Relaxed crystal structures

CsGd2CuS4 (Cmcm), relaxed in r2SCAN+rVV10:
{"group": "Cmcm", "cell": {"a": 4.013, "b": 14.076, "c": 13.833}, "sites": [["Cs", "4c", 0, 0.1043, 0.25], ["Gd", "8f", 0, 0.3658, 0.0603], ["Cu", "4c", 0, 0.8308, 0.25], ["S", "4a", 0, 0, 0], ["S", "4c", 0, 0.4163, 0.25], ["S", "8f", 0, 0.2572, 0.6077]]}

CsNaGd2S4 (R-3m), relaxed in r2SCAN+rVV10:
{"group": "R-3m", "cell": {"a": 4.055, "c": 43.758}, "sites": [["Cs", "3a", 0, 0, 0], ["Na", "3b", 0, 0, 0.5], ["Gd", "6c", 0, 0, 0.2409], ["S", "6c", 0, 0, 0.1267], ["S", "6c", 0, 0, 0.3914]]}

GdReB2 (Pnma), relaxed in r2SCAN+rVV10:
{"group": "Pnma", "cell": {"a": 5.922, "b": 5.316, "c": 6.467}, "sites": [["Gd", "4c", 0.0128, 0.25, 0.66], ["Re", "4c", 0.1809, 0.25, 0.187], ["B", "8d", 0.3689, 0.0759, 0.4632]]}

Gd2CoIrB4 (P21/m), relaxed in r2SCAN+rVV10:
{"group": "P2_1/m", "cell": {"a": 5.865, "b": 5.295, "c": 6.27, "beta": 90.46}, "sites": [["Gd", "2e", 0.0092, 0.25, 0.6614], ["Gd", "2e", 0.5075, 0.25, 0.8417], ["Co", "2e", 0.179, 0.25, 0.1845], ["Ir", "2e", 0.6917, 0.25, 0.3163], ["B", "4f", 0.3698, 0.0903, 0.4576], ["B", "4f", 0.8793, 0.0889, 0.0363]]}

Gd2RhIrB4 (P21/m), relaxed in r2SCAN+rVV10:
{"group": "P2_1/m", "cell": {"a": 5.939, "b": 5.351, "c": 6.362, "beta": 89.49}, "sites": [["Gd", "2e", 0.0093, 0.25, 0.6617], ["Gd", "2e", 0.5082, 0.25, 0.8422], ["Rh", "2e", 0.1913, 0.25, 0.1839], ["Ir", "2e", 0.6897, 0.25, 0.3187], ["B", "4f", 0.3754, 0.091, 0.4661], ["B", "4f", 0.8777, 0.0912, 0.0376]]}

Gd2CoIrB4 (Pmn21), relaxed in r2SCAN+rVV10:
{"group": "Pmn2_1", "cell": {"a": 5.299, "b": 5.855, "c": 6.278}, "sites": [["Gd", "2a", 0, 0.7579, 0.661], ["Gd", "2a", 0, 0.2582, 0.8417], ["Co", "2a", 0, 0.9334, 0.1858], ["Ir", "2a", 0, 0.4392, 0.3177], ["B", "4b", 0.1611, 0.1186, 0.4624], ["B", "4b", 0.1599, 0.633, 0.0406]]}

Gd2FeIrB4 (P21/m), relaxed in r2SCAN+rVV10:
{"group": "P2_1/m", "cell": {"a": 5.921, "b": 5.281, "c": 6.28, "beta": 90.22}, "sites": [["Gd", "2e", 0.0102, 0.25, 0.6598], ["Gd", "2e", 0.5089, 0.25, 0.8412], ["Fe", "2e", 0.1755, 0.25, 0.1836], ["Ir", "2e", 0.6914, 0.25, 0.3177], ["B", "4f", 0.3699, 0.0888, 0.4554], ["B", "4f", 0.8778, 0.0858, 0.0374]]}

Gd2FeOsB4 (P21/m), relaxed in r2SCAN:
{"group": "P2_1/m", "cell": {"a": 5.926, "b": 5.285, "c": 6.33, "beta": 90.09}, "sites": [["Gd", "2e", 0.0103, 0.25, 0.6599], ["Gd", "2e", 0.5086, 0.25, 0.844], ["Fe", "2e", 0.176, 0.25, 0.189], ["Os", "2e", 0.6874, 0.25, 0.3177], ["B", "4f", 0.3715, 0.0857, 0.4598], ["B", "4f", 0.8783, 0.084, 0.0407]]}

Gd2CoOsB4 (P21/m), relaxed in r2SCAN:
{"group": "P2_1/m", "cell": {"a": 5.893, "b": 5.293, "c": 6.292, "beta": 90.32}, "sites": [["Gd", "2e", 0.0098, 0.25, 0.6607], ["Gd", "2e", 0.5067, 0.25, 0.8421], ["Co", "2e", 0.174, 0.25, 0.1835], ["Os", "2e", 0.6872, 0.25, 0.3179], ["B", "4f", 0.3697, 0.0879, 0.4582], ["B", "4f", 0.8774, 0.0846, 0.042]]}

Gd2MnIrB4 (P21/m), relaxed in r2SCAN+rVV10:
{"group": "P2_1/m", "cell": {"a": 5.922, "b": 5.298, "c": 6.369, "beta": 89.63}, "sites": [["Gd", "2e", 0.0107, 0.25, 0.66], ["Gd", "2e", 0.5106, 0.25, 0.8398], ["Mn", "2e", 0.1747, 0.25, 0.1886], ["Ir", "2e", 0.6922, 0.25, 0.3163], ["B", "4f", 0.3722, 0.0876, 0.4594], ["B", "4f", 0.8754, 0.0855, 0.0335]]}

Gd2ReMnB4 (P21/m), relaxed in r2SCAN:
{"group": "P2_1/m", "cell": {"a": 5.932, "b": 5.341, "c": 6.488, "beta": 89.55}, "sites": [["Gd", "2e", 0.0125, 0.25, 0.6645], ["Gd", "2e", 0.5128, 0.25, 0.8418], ["Mn", "2e", 0.1795, 0.25, 0.1958], ["Re", "2e", 0.6829, 0.25, 0.3152], ["B", "4f", 0.374, 0.0824, 0.4694], ["B", "4f", 0.8773, 0.084, 0.0392]]}

CaGd2ThAs4 (R-3m), relaxed in r2SCAN+rVV10:
{"group": "R-3m", "cell": {"a": 4.227, "c": 40.828}, "sites": [["Ca", "3a", 0, 0, 0], ["Th", "3b", 0, 0, 0.5], ["Gd", "6c", 0, 0, 0.2538], ["As", "6c", 0, 0, 0.1253], ["As", "6c", 0, 0, 0.377]]}

CaGd2ThAs4 (Cmmm), relaxed in r2SCAN+rVV10:
{"group": "Cmmm", "cell": {"a": 11.88, "b": 8.371, "c": 4.213}, "sites": [["Ca", "2a", 0, 0, 0], ["Th", "2b", 0.5, 0, 0], ["Gd", "4f", 0.25, 0.25, 0.5], ["As", "4g", 0.2511, 0, 0], ["As", "4j", 0, 0.253, 0.5]]}

CaGd2ThAs4 (P2/m), relaxed in r2SCAN+rVV10:
{"group": "P2/m", "cell": {"a": 7.232, "b": 4.207, "c": 7.271, "beta": 109.2}, "sites": [["Ca", "1a", 0, 0, 0], ["Th", "1e", 0.5, 0.5, 0], ["Gd", "1g", 0.5, 0, 0.5], ["Gd", "1f", 0, 0.5, 0.5], ["As", "2m", 0.25, 0, 0.7462], ["As", "2n", 0.2556, 0.5, 0.2554]]}

CaGd2ThAs4 (I4/mmm), relaxed in r2SCAN:
{"group": "I4/mmm", "cell": {"a": 5.95, "c": 11.958}, "sites": [["Ca", "2a", 0, 0, 0], ["Th", "2b", 0, 0, 0.5], ["Gd", "4d", 0, 0.5, 0.25], ["As", "4c", 0, 0.5, 0], ["As", "4e", 0, 0, 0.2539]]}

CaGd2ThAs4 (P2/c), relaxed in r2SCAN+rVV10:
{"group": "P2/c", "cell": {"a": 7.257, "b": 8.409, "c": 7.288, "beta": 109.71}, "sites": [["Th", "2e", 0, 0.1265, 0.25], ["Ca", "2f", 0.5, 0.8741, 0.25], ["Gd", "2e", 0, 0.6238, 0.25], ["Gd", "2f", 0.5, 0.3771, 0.25], ["As", "4g", 0.2448, 0.1291, 0.0004], ["As", "4g", 0.2497, 0.3787, 0.4963]]}

SrGd2ThAs4 (P2/c), relaxed in r2SCAN:
{"group": "P2/c", "cell": {"a": 7.406, "b": 8.521, "c": 7.401, "beta": 109.79}, "sites": [["Th", "2e", 0, 0.1285, 0.25], ["Sr", "2f", 0.5, 0.8741, 0.25], ["Gd", "2e", 0, 0.6232, 0.25], ["Gd", "2f", 0.5, 0.3788, 0.25], ["As", "4g", 0.2348, 0.1329, 0.0003], ["As", "4g", 0.2468, 0.3824, 0.4908]]}

SrGd2ThAs4 (P2/c), relaxed in r2SCAN+rVV10:
{"group": "P2/c", "cell": {"a": 7.373, "b": 8.488, "c": 7.368, "beta": 109.77}, "sites": [["Th", "2e", 0, 0.1283, 0.25], ["Sr", "2f", 0.5, 0.8741, 0.25], ["Gd", "2e", 0, 0.6232, 0.25], ["Gd", "2f", 0.5, 0.3786, 0.25], ["As", "4g", 0.2356, 0.133, 0.0002], ["As", "4g", 0.2468, 0.3825, 0.4913]]}
